Relaxed structures from a DFT study of one Fe atom on free-standing pristine monolayer 1H-WSe2

They can include metastable forms and reference structures, such as a clean host or a free molecule. Learned potentials proposed many of the starting structures, and made any amorphous part.

A slab (FeSe54W27, net moment 2 μB), relaxed in r2SCAN+rVV10:
82
Lattice="14.8463 8.5715 0 -14.8463 8.5715 0 0 0 17" pbc="T T F"
Se -6.604 3.812 5.949
Se -3.305 3.811 5.948
Se 3.301 3.811 5.948
Se 6.6 3.812 5.949
Se -4.953 6.668 5.948
Se 4.949 6.668 5.948
Se -9.896 9.526 5.948
Se -6.599 9.525 5.948
Se -3.302 9.521 5.948
Se -0.002 9.519 5.949
Se 3.297 9.522 5.948
Se 6.594 9.525 5.948
Se 9.892 9.526 5.948
Se -1.651 12.377 5.948
Se 1.647 12.377 5.947
Se -1.651 0.952 5.959
Se 1.646 0.952 5.958
Se -0.002 3.804 5.953
Se -11.555 6.67 5.954
Se -8.255 6.67 5.952
Se -1.652 6.661 5.952
Se 1.648 6.661 5.952
Se 8.25 6.67 5.952
Se 11.549 6.669 5.953
Se -4.946 12.384 5.952
Se 4.941 12.384 5.952
Se -0.002 15.24 5.958
W -3.312 1.911 7.609
W -0.001 1.91 7.624
W 3.308 1.91 7.609
W -8.253 4.764 7.616
W -4.954 4.765 7.615
W -1.653 4.756 7.619
W 1.649 4.756 7.619
W 4.95 4.765 7.615
W 8.248 4.763 7.616
W -13.195 7.617 7.625
W -9.904 7.623 7.619
W -6.602 7.621 7.615
W -3.303 7.618 7.615
W -0.002 7.616 7.616
W 3.298 7.617 7.615
W 6.597 7.621 7.615
W 9.9 7.623 7.619
W 13.19 7.616 7.624
W -8.246 10.478 7.615
W -4.949 10.476 7.615
W -1.653 10.472 7.614
W 1.648 10.472 7.615
W 4.945 10.476 7.615
W 8.241 10.477 7.615
W -3.296 13.335 7.619
W -0.001 13.321 7.609
W 3.291 13.335 7.619
Se -1.648 0.95 9.303
Se 1.644 0.951 9.305
Se -6.604 3.811 9.281
Se -3.309 3.812 9.283
Se -0.002 3.812 9.294
Se 3.304 3.811 9.283
Se 6.599 3.811 9.281
Se -11.548 6.666 9.294
Se -8.252 6.669 9.281
Se -4.953 6.668 9.281
Se -1.653 6.664 9.281
Se 1.649 6.664 9.281
Se 4.949 6.668 9.281
Se 8.247 6.669 9.281
Se 11.543 6.665 9.294
Se -9.894 9.529 9.283
Se -6.598 9.525 9.281
Se -3.302 9.521 9.282
Se -0.002 9.52 9.281
Se 3.297 9.521 9.281
Se 6.594 9.525 9.282
Se 9.89 9.529 9.283
Se -4.948 12.381 9.281
Se -1.65 12.374 9.283
Se 1.646 12.374 9.284
Se 4.944 12.381 9.281
Se -0.003 15.242 9.304
Fe -14.844 8.57 11.053

A slab (FeSe54W27), relaxed in r2SCAN+rVV10:
82
Lattice="14.8463 8.5715 0 -14.8463 8.5715 0 0 0 17" pbc="T T F"
Se 1.645 0.95 6.341
Se -3.299 3.799 6.331
Se -0.002 3.799 6.331
Se 3.299 3.804 6.32
Se 6.604 3.813 6.317
Se -8.251 6.665 6.31
Se -4.948 6.666 6.31
Se -1.651 6.66 6.317
Se 1.647 6.666 6.31
Se 4.949 6.665 6.31
Se 8.257 6.671 6.332
Se -9.903 9.527 6.319
Se -6.6 9.526 6.31
Se -3.295 9.526 6.32
Se -0.006 9.526 6.32
Se 3.298 9.525 6.311
Se 6.602 9.527 6.32
Se 9.899 9.522 6.341
Se -4.94 12.388 6.332
Se -1.65 12.384 6.342
Se 1.64 12.387 6.332
Se 4.941 12.385 6.318
Se 8.246 12.375 6.32
Se 3.287 15.242 6.332
Se 11.57 6.681 6.409
Se 13.196 9.496 6.409
Se -0.026 15.251 6.409
W 0.028 1.915 8.018
W 3.3 1.905 7.998
W -8.251 4.763 7.98
W -4.955 4.769 7.983
W -1.651 4.762 7.993
W 1.653 4.769 7.983
W 4.95 4.763 7.98
W 8.247 4.762 7.993
W -13.178 7.64 8.018
W -9.89 7.62 7.983
W -6.6 7.619 7.975
W -3.301 7.617 7.98
W 0 7.617 7.98
W 3.298 7.619 7.975
W 6.589 7.619 7.983
W 9.874 7.639 8.019
W -8.247 10.477 7.98
W -4.953 10.468 7.983
W -1.65 10.474 7.999
W 1.652 10.469 7.984
W 4.946 10.477 7.98
W 8.245 10.477 7.998
W 11.517 10.484 8.018
W -3.292 13.305 8.018
W -0.007 13.304 8.019
W 3.298 13.333 7.994
W 13.196 7.619 8.098
Se 6.593 3.807 9.65
Se -8.242 6.667 9.646
Se -4.954 6.673 9.645
Se -1.651 6.672 9.65
Se 1.652 6.673 9.645
Se 4.94 6.666 9.646
Se -6.603 9.517 9.645
Se 3.302 9.517 9.646
Se 1.667 0.964 9.689
Se -6.605 3.819 9.652
Se -3.317 3.839 9.661
Se 0.015 3.84 9.662
Se 3.304 3.818 9.651
Se -11.516 6.666 9.661
Se 8.214 6.665 9.662
Se -9.888 9.524 9.651
Se -3.305 9.514 9.652
Se 0.004 9.514 9.652
Se 6.587 9.524 9.652
Se 9.878 9.535 9.689
Se -4.967 12.353 9.662
Se -1.65 12.359 9.69
Se 1.666 12.353 9.663
Se 4.952 12.378 9.65
Se -1.65 1.117 9.788
Se 11.406 6.587 9.788
Se 0.138 15.158 9.79
Fe 13.194 7.624 10.69

A slab (FeSe54W27), relaxed in r2SCAN+rVV10:
82
Lattice="14.8463 8.5715 0 -14.8463 8.5715 0 0 0 17" pbc="T T F"
Se -3.316 3.801 6.32
Se -0.019 3.796 6.341
Se 6.575 3.797 6.341
Se -1.672 6.65 6.32
Se 1.629 6.644 6.331
Se 4.927 6.644 6.331
Se 8.228 6.65 6.319
Se -8.278 6.662 6.331
Se -4.977 6.659 6.317
Se 11.533 6.659 6.317
Se -6.63 9.517 6.331
Se -3.322 9.511 6.31
Se -0.02 9.512 6.31
Se 3.278 9.504 6.317
Se 6.576 9.512 6.31
Se 9.878 9.511 6.31
Se 13.186 9.517 6.331
Se -4.974 12.373 6.319
Se -1.671 12.371 6.31
Se 1.633 12.371 6.319
Se 4.923 12.371 6.319
Se 8.227 12.371 6.31
Se -0.012 15.233 6.331
Se 3.278 15.229 6.341
Se 1.653 0.955 6.409
Se 3.278 3.77 6.409
Se -9.943 9.526 6.408
W -0.043 1.914 8.017
W -4.972 4.751 7.98
W -1.673 4.752 7.998
W 1.599 4.758 8.017
W 4.957 4.758 8.017
W 8.229 4.752 7.998
W -9.926 7.579 8.017
W -6.619 7.607 7.993
W -3.322 7.609 7.98
W -0.026 7.615 7.983
W 3.278 7.607 7.993
W 6.582 7.615 7.982
W 9.878 7.609 7.98
W 13.176 7.607 7.993
W -8.248 10.486 8.018
W -4.961 10.466 7.983
W -1.671 10.465 7.975
W 1.628 10.462 7.98
W 4.928 10.462 7.98
W 8.227 10.465 7.975
W 11.517 10.465 7.983
W -3.318 13.323 7.98
W -0.025 13.314 7.983
W 3.278 13.319 7.998
W 6.581 13.314 7.983
W 1.636 16.15 8.017
W 3.278 1.893 8.096
Se -4.966 6.653 9.65
Se 11.522 6.653 9.65
Se -3.313 9.512 9.645
Se -0.025 9.519 9.645
Se 3.278 9.517 9.649
Se 6.581 9.519 9.645
Se 9.869 9.512 9.645
Se -1.675 12.363 9.645
Se 8.23 12.363 9.645
Se -3.331 3.799 9.651
Se -0.04 3.809 9.689
Se 6.596 3.809 9.688
Se -8.252 6.627 9.661
Se -1.677 6.664 9.651
Se 1.612 6.684 9.661
Se 4.944 6.684 9.661
Se 8.233 6.664 9.651
Se -6.586 9.512 9.661
Se 13.142 9.512 9.661
Se -4.959 12.37 9.651
Se 1.623 12.36 9.651
Se 4.933 12.36 9.651
Se -0.038 15.198 9.661
Se 3.278 15.205 9.688
Se 1.488 0.859 9.787
Se 3.278 3.961 9.787
Se -9.778 9.431 9.787
Fe 3.277 1.892 10.69

A slab (FeSe54W27), relaxed in r2SCAN+rVV10:
82
Lattice="14.8463 8.5715 0 -14.8463 8.5715 0 0 0 17" pbc="T T F"
Se -6.589 3.805 6.677
Se -3.283 3.799 6.721
Se 0.007 3.826 6.718
Se 3.285 3.79 6.73
Se -11.523 6.655 6.72
Se -8.252 6.665 6.698
Se -4.945 6.66 6.667
Se -1.645 6.662 6.689
Se 1.652 6.654 6.699
Se 4.95 6.661 6.665
Se 8.259 6.663 6.684
Se -9.914 9.511 6.73
Se -6.596 9.518 6.665
Se -3.294 9.523 6.663
Se 0.006 9.524 6.679
Se 3.3 9.521 6.667
Se 6.605 9.518 6.662
Se 9.921 9.518 6.722
Se -8.249 12.373 6.678
Se -4.939 12.383 6.686
Se -1.637 12.394 6.723
Se 1.653 12.392 6.724
Se 4.952 12.377 6.688
Se -3.297 15.232 6.723
Se -1.623 0.937 6.917
Se 0.005 15.262 6.92
Se -13.233 9.495 6.984
W -6.581 7.619 8.339
W -3.304 7.626 8.336
W 3.312 7.624 8.339
W 6.594 7.617 8.333
W -4.947 10.464 8.334
W -1.656 10.458 8.348
W 4.957 10.458 8.335
W 8.233 10.471 8.346
W -6.603 13.325 8.345
W -3.347 1.94 8.427
W -4.95 4.772 8.352
W -1.646 4.792 8.392
W 1.642 4.778 8.401
W 4.959 4.777 8.351
W -9.88 7.593 8.401
W 0.001 7.629 8.351
W 9.882 7.594 8.388
W -11.468 10.514 8.443
W -8.223 10.468 8.351
W 1.663 10.46 8.353
W -3.32 13.322 8.389
W 0.009 13.266 8.428
W 3.334 13.313 8.393
W 6.613 13.32 8.35
W -0.047 2.095 8.566
W 1.802 16.041 8.569
W -1.794 16.105 8.554
Fe 0.105 0.065 9.722
Se -8.194 6.647 10.024
Se 8.207 6.649 10.02
Se -4.944 6.677 10.01
Se -1.663 6.717 10.024
Se 1.665 6.712 10.024
Se 4.958 6.681 10.009
Se -6.575 9.514 10.009
Se -3.308 9.514 10.008
Se 0.003 9.52 10.016
Se 3.317 9.512 10.011
Se 6.591 9.51 10.006
Se 9.826 9.519 10.044
Se -4.978 12.345 10.02
Se -1.683 12.314 10.047
Se 4.992 12.334 10.023
Se -8.239 12.379 10.012
Se 8.252 12.375 10.015
Se -3.328 3.869 10.056
Se 3.345 3.883 10.06
Se -9.804 9.516 10.061
Se 1.692 12.317 10.055
Se -3.433 15.154 10.144
Se -0.013 3.974 10.16
Se 3.446 15.132 10.164
Se 12.947 9.577 10.269
Se -12.9 9.681 10.338
Se -0.051 14.994 10.264

A slab (FeSe54W27), relaxed in r2SCAN+rVV10:
82
Lattice="14.8463 8.5715 0 -14.8463 8.5715 0 0 0 17" pbc="T T F"
Se -0.001 3.999 6.728
Se -11.385 6.572 6.727
Se 11.383 6.572 6.727
Se -6.569 3.792 6.835
Se -3.284 3.825 6.835
Se 3.282 3.825 6.835
Se 6.567 3.792 6.835
Se -8.192 6.642 6.831
Se 8.19 6.642 6.831
Se -4.931 6.668 6.826
Se -1.658 6.729 6.831
Se 1.656 6.729 6.831
Se 4.929 6.668 6.826
Se -9.893 9.502 6.835
Se -6.608 9.507 6.827
Se -3.311 9.54 6.826
Se 3.308 9.54 6.826
Se 6.606 9.507 6.826
Se 9.891 9.502 6.835
Se -0.001 9.56 6.835
Se -5 12.344 6.831
Se 4.997 12.344 6.831
Se -1.673 12.387 6.835
Se 1.67 12.388 6.835
Se -1.659 0.957 6.893
Se 1.657 0.957 6.893
Se -0.001 15.229 6.893
Fe -0.001 0 8.507
W -3.335 1.924 8.5
W 3.332 1.925 8.501
W -0.001 2.297 8.501
W -8.21 4.739 8.499
W 8.208 4.739 8.5
W -4.927 4.77 8.5
W -1.625 4.83 8.5
W 1.622 4.83 8.5
W 4.925 4.771 8.5
W -12.858 7.424 8.501
W 12.856 7.423 8.5
W -9.853 7.562 8.5
W -6.57 7.611 8.499
W -3.308 7.649 8.499
W 3.306 7.649 8.499
W 6.568 7.611 8.5
W 9.851 7.562 8.5
W -0.001 7.665 8.499
W -8.253 10.452 8.5
W -4.972 10.455 8.5
W -1.67 10.492 8.5
W 1.667 10.492 8.499
W 4.969 10.455 8.499
W 8.251 10.452 8.5
W -3.372 13.322 8.5
W -0.001 13.294 8.5
W 3.37 13.322 8.5
Se -1.66 0.958 10.11
Se 1.658 0.958 10.111
Se -0.001 15.228 10.11
Se -6.569 3.792 10.164
Se -3.284 3.826 10.165
Se 3.282 3.826 10.165
Se 6.567 3.792 10.164
Se -8.192 6.642 10.168
Se 8.189 6.642 10.168
Se -4.931 6.668 10.173
Se -1.658 6.729 10.168
Se 1.656 6.729 10.168
Se 4.929 6.668 10.173
Se -9.892 9.501 10.165
Se -6.608 9.507 10.173
Se -3.311 9.539 10.173
Se 3.308 9.54 10.173
Se 6.606 9.507 10.173
Se 9.89 9.501 10.165
Se -0.001 9.559 10.164
Se -5 12.343 10.168
Se 4.997 12.343 10.168
Se -1.673 12.387 10.165
Se 1.671 12.387 10.165
Se -0.001 4 10.273
Se -11.384 6.572 10.273
Se 11.382 6.572 10.272

A slab (FeSe54W27), relaxed in r2SCAN+rVV10:
82
Lattice="14.8463 8.5715 0 -14.8463 8.5715 0 0 0 17" pbc="T T F"
Se -3.298 3.792 6.34
Se 3.296 3.792 6.34
Se -4.951 6.646 6.32
Se -1.65 6.64 6.331
Se 1.648 6.64 6.331
Se 4.948 6.646 6.32
Se -8.256 6.655 6.317
Se 8.254 6.655 6.317
Se -9.909 9.513 6.331
Se -6.601 9.507 6.31
Se -3.299 9.508 6.31
Se -0.001 9.5 6.317
Se 3.297 9.508 6.31
Se 6.598 9.507 6.31
Se 9.906 9.513 6.331
Se -8.253 12.369 6.32
Se -4.95 12.367 6.31
Se -1.646 12.367 6.32
Se 1.643 12.367 6.32
Se 4.948 12.367 6.31
Se 8.251 12.369 6.319
Se -3.291 15.229 6.331
Se -0.001 15.225 6.341
Se 3.289 15.229 6.331
Se -1.626 0.95 6.408
Se 1.624 0.95 6.408
Se -0.001 3.766 6.408
W -4.952 4.747 7.998
W 4.95 4.747 7.998
W -1.68 4.754 8.017
W 1.677 4.754 8.017
W -9.899 7.603 7.993
W -6.601 7.605 7.98
W -3.305 7.61 7.983
W -0.001 7.603 7.993
W 3.303 7.61 7.983
W 6.599 7.605 7.98
W 9.896 7.603 7.993
W -11.527 10.482 8.017
W -8.241 10.461 7.983
W -4.95 10.46 7.975
W -1.651 10.458 7.98
W 1.649 10.458 7.98
W 4.948 10.46 7.975
W 8.238 10.461 7.983
W 11.525 10.482 8.017
W -6.598 13.319 7.98
W -3.304 13.31 7.983
W -0.001 13.315 7.998
W 3.302 13.31 7.983
W 6.595 13.319 7.98
W -1.643 16.146 8.017
W 1.641 16.146 8.017
W -0.001 1.889 8.096
Se -8.245 6.649 9.65
Se 8.243 6.649 9.65
Se -6.592 9.508 9.646
Se -3.304 9.514 9.646
Se -0.001 9.513 9.65
Se 3.302 9.515 9.646
Se 6.59 9.508 9.646
Se -4.954 12.359 9.646
Se 4.951 12.359 9.646
Se -3.319 3.805 9.688
Se 3.317 3.805 9.688
Se -4.956 6.66 9.651
Se -1.667 6.68 9.661
Se 1.665 6.68 9.661
Se 4.953 6.66 9.651
Se -9.866 9.508 9.661
Se 9.864 9.508 9.661
Se -8.238 12.366 9.651
Se -1.656 12.355 9.651
Se 1.653 12.355 9.651
Se 8.236 12.366 9.651
Se -3.317 15.194 9.661
Se -0.001 15.2 9.688
Se 3.315 15.194 9.661
Se -0.001 3.956 9.787
Se -13.057 9.427 9.787
Se 13.055 9.427 9.787
Fe -0.001 1.888 10.69

A slab (FeSe54W27), relaxed in r2SCAN+rVV10:
82
Lattice="14.8463 8.5715 0 -14.8463 8.5715 0 0 0 17" pbc="T T F"
Se 0.003 3.919 6.723
Se -11.451 6.616 6.723
Se 11.447 6.61 6.743
Se -6.575 3.796 6.781
Se -3.278 3.796 6.808
Se 3.288 3.813 6.795
Se 6.58 3.8 6.774
Se -8.215 6.653 6.776
Se -4.932 6.66 6.767
Se -1.651 6.693 6.784
Se 1.653 6.703 6.776
Se 4.936 6.67 6.763
Se 8.217 6.656 6.783
Se -9.901 9.514 6.795
Se -6.602 9.512 6.763
Se -3.3 9.535 6.767
Se 3.301 9.543 6.767
Se 6.607 9.519 6.767
Se 9.914 9.51 6.816
Se -0.001 9.552 6.781
Se -4.974 12.361 6.783
Se -1.654 12.404 6.816
Se 1.647 12.407 6.808
Se 4.97 12.368 6.784
Se 1.649 0.953 6.934
Se 13.227 9.499 6.996
Se -0.007 15.278 6.996
W -8.219 4.749 8.443
W 8.218 4.745 8.445
W -4.933 4.77 8.45
W 4.94 4.777 8.442
W -6.574 7.613 8.435
W -3.305 7.639 8.438
W 3.306 7.644 8.435
W 6.572 7.619 8.437
W 0.003 7.651 8.443
W -8.24 10.462 8.442
W -4.963 10.455 8.437
W 1.664 10.487 8.45
W 4.962 10.462 8.438
W -3.34 1.93 8.513
W 3.348 1.934 8.482
W 0.026 2.226 8.534
W -1.629 4.803 8.469
W 1.635 4.816 8.461
W -12.906 7.482 8.534
W -9.859 7.581 8.461
W 9.854 7.574 8.478
W -1.666 10.48 8.451
W 8.242 10.461 8.451
W -3.361 13.319 8.478
W 0.001 13.287 8.513
W 3.344 13.332 8.469
W 12.89 7.443 8.573
Fe 14.837 8.567 9.134
Se -6.583 3.803 10.112
Se 6.579 3.799 10.108
Se -3.302 3.854 10.141
Se 3.309 3.855 10.123
Se -8.19 6.649 10.112
Se 8.177 6.644 10.119
Se -4.936 6.675 10.111
Se -1.657 6.722 10.112
Se 1.663 6.727 10.112
Se 4.934 6.678 10.109
Se -9.854 9.511 10.123
Se -6.597 9.507 10.109
Se -3.313 9.525 10.113
Se 0.001 9.542 10.112
Se 3.312 9.532 10.111
Se 6.592 9.513 10.113
Se 9.85 9.507 10.141
Se -5.005 12.332 10.119
Se -1.689 12.349 10.141
Se 4.993 12.348 10.112
Se 1.686 12.357 10.141
Se 1.771 1.023 10.24
Se 0.009 4.002 10.239
Se -11.377 6.58 10.239
Se 11.346 6.551 10.265
Se 13.066 9.563 10.276
Se -0.033 15.106 10.277

A slab (FeSe54W27), relaxed in r2SCAN+rVV10:
82
Lattice="14.8463 8.5715 0 -14.8463 8.5715 0 0 0 17" pbc="T T F"
Se -0.001 3.909 6.725
Se -11.461 6.617 6.728
Se 11.46 6.618 6.726
Se -6.579 3.798 6.765
Se -3.283 3.803 6.794
Se 3.281 3.801 6.795
Se 6.577 3.798 6.765
Se -8.224 6.656 6.769
Se -4.937 6.664 6.751
Se -1.653 6.694 6.768
Se 1.651 6.693 6.769
Se 4.936 6.663 6.751
Se 8.222 6.656 6.768
Se -9.914 9.513 6.796
Se -6.607 9.516 6.751
Se -3.302 9.537 6.752
Se -0.001 9.548 6.766
Se 3.301 9.536 6.752
Se 6.606 9.516 6.751
Se 9.911 9.513 6.795
Se -4.97 12.366 6.769
Se -1.651 12.402 6.796
Se 1.651 12.402 6.797
Se 4.97 12.366 6.769
Se -1.628 0.939 6.968
Se 1.624 0.937 6.974
Se 0 15.27 6.977
W -8.222 4.747 8.431
W 8.221 4.747 8.43
W -4.939 4.775 8.434
W 4.938 4.774 8.434
W -6.576 7.617 8.423
W -3.308 7.641 8.423
W -0.001 7.65 8.431
W 3.307 7.64 8.423
W 6.575 7.616 8.422
W -8.242 10.462 8.435
W -4.963 10.459 8.423
W -1.666 10.48 8.435
W 1.665 10.48 8.435
W 4.962 10.458 8.423
W 8.241 10.462 8.434
W -3.346 1.932 8.492
W 3.344 1.932 8.495
W -0.003 2.223 8.546
W -1.634 4.81 8.458
W 1.632 4.809 8.459
W 12.917 7.463 8.548
W -9.863 7.58 8.46
W 9.863 7.581 8.459
W -3.349 13.325 8.46
W -0.001 13.282 8.497
W 3.349 13.324 8.461
W -12.917 7.46 8.551
Fe 0.001 -0.001 9.205
Se -6.584 3.801 10.097
Se 6.584 3.802 10.097
Se -3.311 3.859 10.123
Se 3.309 3.859 10.125
Se -8.187 6.647 10.102
Se 8.187 6.647 10.101
Se -4.939 6.678 10.097
Se -1.663 6.728 10.101
Se 1.661 6.728 10.101
Se 4.938 6.677 10.097
Se -9.849 9.509 10.124
Se -6.595 9.51 10.097
Se -3.314 9.528 10.097
Se -0.001 9.541 10.098
Se 3.313 9.527 10.097
Se 6.594 9.51 10.097
Se 9.848 9.509 10.123
Se -4.997 12.34 10.101
Se -1.688 12.348 10.126
Se 1.687 12.347 10.126
Se 4.997 12.339 10.102
Se -0.001 4.012 10.237
Se -11.367 6.564 10.24
Se 11.369 6.566 10.238
Se -13.061 9.597 10.273
Se 13.062 9.6 10.269
Se 0.003 15.086 10.275

A slab (FeSe54W27), relaxed in r2SCAN+rVV10:
82
Lattice="14.8463 8.5715 0 -14.8463 8.5715 0 0 0 17" pbc="T T F"
Se 1.783 1.029 6.732
Se 13.061 9.595 6.726
Se -0.006 15.086 6.726
Se 0.001 4.012 6.762
Se -11.371 6.567 6.763
Se 11.366 6.563 6.759
Se -6.585 3.802 6.902
Se 6.583 3.801 6.902
Se -3.31 3.859 6.874
Se 3.31 3.859 6.877
Se -8.189 6.647 6.898
Se 8.186 6.646 6.897
Se -4.939 6.677 6.902
Se -1.662 6.728 6.898
Se 1.662 6.729 6.898
Se 4.938 6.678 6.902
Se -9.85 9.509 6.877
Se -6.595 9.51 6.902
Se -3.314 9.527 6.902
Se 0 9.541 6.902
Se 3.313 9.528 6.902
Se 6.594 9.51 6.902
Se 9.848 9.509 6.874
Se -4.998 12.338 6.897
Se -1.688 12.347 6.874
Se 1.686 12.348 6.874
Se 4.995 12.341 6.898
Fe -0.002 -0.001 7.798
W 12.915 7.458 8.448
W -3.344 1.931 8.503
W 3.345 1.932 8.508
W 0.004 2.224 8.453
W -1.633 4.809 8.54
W 1.633 4.811 8.541
W -12.919 7.464 8.453
W -9.864 7.581 8.541
W 9.862 7.58 8.539
W -3.351 13.324 8.539
W 0 13.282 8.503
W 3.347 13.326 8.54
W -8.222 4.748 8.569
W 8.221 4.747 8.569
W -4.938 4.774 8.564
W 4.939 4.775 8.566
W -6.576 7.616 8.577
W -3.308 7.64 8.576
W 0 7.65 8.568
W 3.307 7.641 8.576
W 6.575 7.617 8.576
W -8.242 10.462 8.566
W -4.963 10.458 8.576
W -1.666 10.479 8.564
W 1.665 10.48 8.564
W 4.962 10.459 8.576
W 8.242 10.462 8.564
Se -1.624 0.937 10.024
Se 1.628 0.941 10.034
Se -0.001 15.27 10.023
Se -6.578 3.798 10.233
Se -3.281 3.801 10.203
Se 3.282 3.804 10.205
Se 6.578 3.798 10.235
Se -8.223 6.656 10.232
Se -4.937 6.663 10.248
Se -1.652 6.693 10.23
Se 1.652 6.694 10.231
Se 4.936 6.665 10.248
Se 8.223 6.656 10.23
Se -9.912 9.513 10.205
Se -6.607 9.515 10.248
Se -3.302 9.536 10.248
Se 0 9.548 10.233
Se 3.301 9.537 10.248
Se 6.607 9.516 10.248
Se 9.913 9.512 10.202
Se -4.971 12.365 10.23
Se -1.652 12.401 10.202
Se 1.65 12.402 10.203
Se 4.969 12.366 10.23
Se 0 3.91 10.274
Se -11.461 6.618 10.274
Se 11.459 6.617 10.272
